Relaxed structures: Ni2Ga with Pt on 3 of 16 Ni sites and In on 2 of 8 Ga sites

The cell and atoms relaxed within their starting symmetry. The learned potential PET-MAD chose the sites of any additives.

The crystal (Ga6In2Ni13Pt3), relaxed in r2SCAN:
24
Lattice="6.9925 0.0577 -0.046 2.8943 5.6181 0.0797 2.7427 1.7217 7.7712" pbc="T T T"
Ni 9.865 5.67 0.035
Ni 4.852 1.498 0.309
Ga 3.149 3.2 0.54
Pt 7.737 4.457 0.991
Ni 7.668 1.802 1.625
Ga 5.415 5.739 1.633
Ni 5.548 3.267 1.964
Ni 3.305 4.734 2.346
Ga 5.667 0.811 2.475
Ni 3.554 2.002 2.703
Ga 8.6 3.349 3.245
Ni 6.792 4.942 3.44
Ni 4.458 6.441 3.896
Ni 6.632 2.369 4.06
In 4.579 3.888 4.42
Pt 9.148 5.328 4.865
In 6.709 6.696 5.32
Ni 8.793 2.675 5.576
Ni 6.891 4.174 5.882
Ga 6.855 1.643 6.382
Ni 4.534 5.624 6.361
Pt 4.832 3.005 7.068
Ga 9.574 4.269 7.221
Ni 7.92 5.944 7.498
